Relaxed surfaces of BaRuRhGe2 (I-4m2)

Miller indices refer to the conventional cell with roughly a = 4.2 Å, c = 11.9 Å. A slab's termination, or an adsorbate's site, needn't be the most stable one. Unless it was free, the lattice is the bulk crystal's, which may come from another functional.

A (001) slab with H added as an adsorbate (4 Ba, 8 Ge, 1 H, 4 Rh and 4 Ru atoms), relaxed in r2SCAN with the first 11 atoms held:
21
Lattice="6.068 0 0 0 6.068 0 0 0 27.2854" pbc="T T F"
Ba 0 0 7.023
Ge 3.034 0 8.443
Ge 0 3.034 8.443
Ru 1.54 1.54 9.605
Rh 4.527 1.541 9.601
Rh 1.541 4.527 9.601
Ru 4.528 4.528 9.605
Ge 0 0 10.675
Ge 3.034 3.034 10.808
Ba 3.034 0 12.393
Ba 0 3.034 12.393
Ge 0 0 14.095
Ge 3.034 3.034 14.147
Rh 1.526 1.481 15.264
Ru 4.538 1.477 15.27
Ru 1.53 4.591 15.27
Rh 4.542 4.587 15.264
Ge 0 3.034 16.327
Ge 3.034 0 16.494
Ba 3.034 3.034 17.849
H 0 3.034 17.987

A (001) slab with H added as an adsorbate (4 Ba, 8 Ge, 1 H, 4 Rh and 4 Ru atoms), relaxed in r2SCAN with the first 11 atoms held:
21
Lattice="6.068 0 0 0 6.068 0 0 0 27.2854" pbc="T T F"
Ba 0 0 7.023
Ge 3.034 0 8.443
Ge 0 3.034 8.443
Ru 1.54 1.54 9.605
Rh 4.527 1.541 9.601
Rh 1.541 4.527 9.601
Ru 4.528 4.528 9.605
Ge 0 0 10.675
Ge 3.034 3.034 10.808
Ba 3.034 0 12.393
Ba 0 3.034 12.393
Ge 0.006 6.063 14.036
Ge 3.022 3.046 14.142
Rh 1.499 1.506 15.249
Ru 4.569 1.499 15.181
Rh 4.562 4.569 15.249
Ru 1.478 4.59 15.308
Ge 3.087 0.048 16.435
Ge 6.02 2.981 16.435
H 1.178 4.89 16.86
Ba 3.019 3.049 17.859

A (001) slab with CO added as an adsorbate (4 Ba, 1 C, 8 Ge, 1 O, 4 Rh and 4 Ru atoms), relaxed in r2SCAN with the first 11 atoms held:
22
Lattice="6.068 0 0 0 6.068 0 0 0 27.2854" pbc="T T F"
Ba 0 0 7.023
Ge 3.034 0 8.443
Ge 0 3.034 8.443
Ru 1.54 1.54 9.605
Rh 4.527 1.541 9.601
Rh 1.541 4.527 9.601
Ru 4.528 4.528 9.605
Ge 0 0 10.675
Ge 3.034 3.034 10.808
Ba 3.034 0 12.393
Ba 0 3.034 12.393
Ge 0.011 6.057 14.03
Ge 2.98 3.088 14.121
Ru 4.553 1.515 15.097
Rh 1.52 1.516 15.268
Rh 4.552 4.548 15.268
Ru 1.427 4.641 15.552
Ge 3.235 0.117 16.489
Ge 5.951 2.833 16.489
C 0.949 5.12 17.251
Ba 3.026 3.041 17.994
O 0.726 5.344 18.39

A (001) slab with CO added as an adsorbate (4 Ba, 1 C, 8 Ge, 1 O, 4 Rh and 4 Ru atoms), relaxed in r2SCAN with the first 11 atoms held:
22
Lattice="6.068 0 0 0 6.068 0 0 0 27.2854" pbc="T T F"
Ba 0 0 7.023
Ge 3.034 0 8.443
Ge 0 3.034 8.443
Ru 1.54 1.54 9.605
Rh 4.527 1.541 9.601
Rh 1.541 4.527 9.601
Ru 4.528 4.528 9.605
Ge 0 0 10.675
Ge 3.034 3.034 10.808
Ba 3.034 0 12.393
Ba 0 3.034 12.393
Ge 6.067 0.003 13.988
Ge 3.035 3.034 14.113
Rh 1.49 1.507 15.19
Ru 4.581 1.508 15.189
Ru 1.485 4.561 15.183
Rh 4.58 4.563 15.19
Ge 3.033 6.065 16.292
Ge 0.001 3.036 16.359
Ba 3.033 3.046 17.914
C 2.964 5.79 18.883
O 2.912 0.716 19.504

A (001) slab (4 Ba, 8 Ge, 4 Rh and 4 Ru atoms), relaxed in r2SCAN with the first 11 atoms held:
20
Lattice="6.068 0 0 0 6.068 0 0 0 27.2854" pbc="T T F"
Ba 0 0 7.023
Ge 3.034 0 8.443
Ge 0 3.034 8.443
Ru 1.54 1.54 9.605
Rh 4.527 1.541 9.601
Rh 1.541 4.527 9.601
Ru 4.528 4.528 9.605
Ge 0 0 10.675
Ge 3.034 3.034 10.808
Ba 3.034 0 12.393
Ba 0 3.034 12.393
Ge 0.001 -0.001 13.989
Ge 3.034 3.034 14.119
Rh 1.495 1.495 15.195
Ru 4.574 1.494 15.19
Ru 1.496 4.572 15.194
Rh 4.573 4.573 15.195
Ge 3.035 0.002 16.353
Ge 6.066 3.033 16.353
Ba 3.028 3.04 17.772
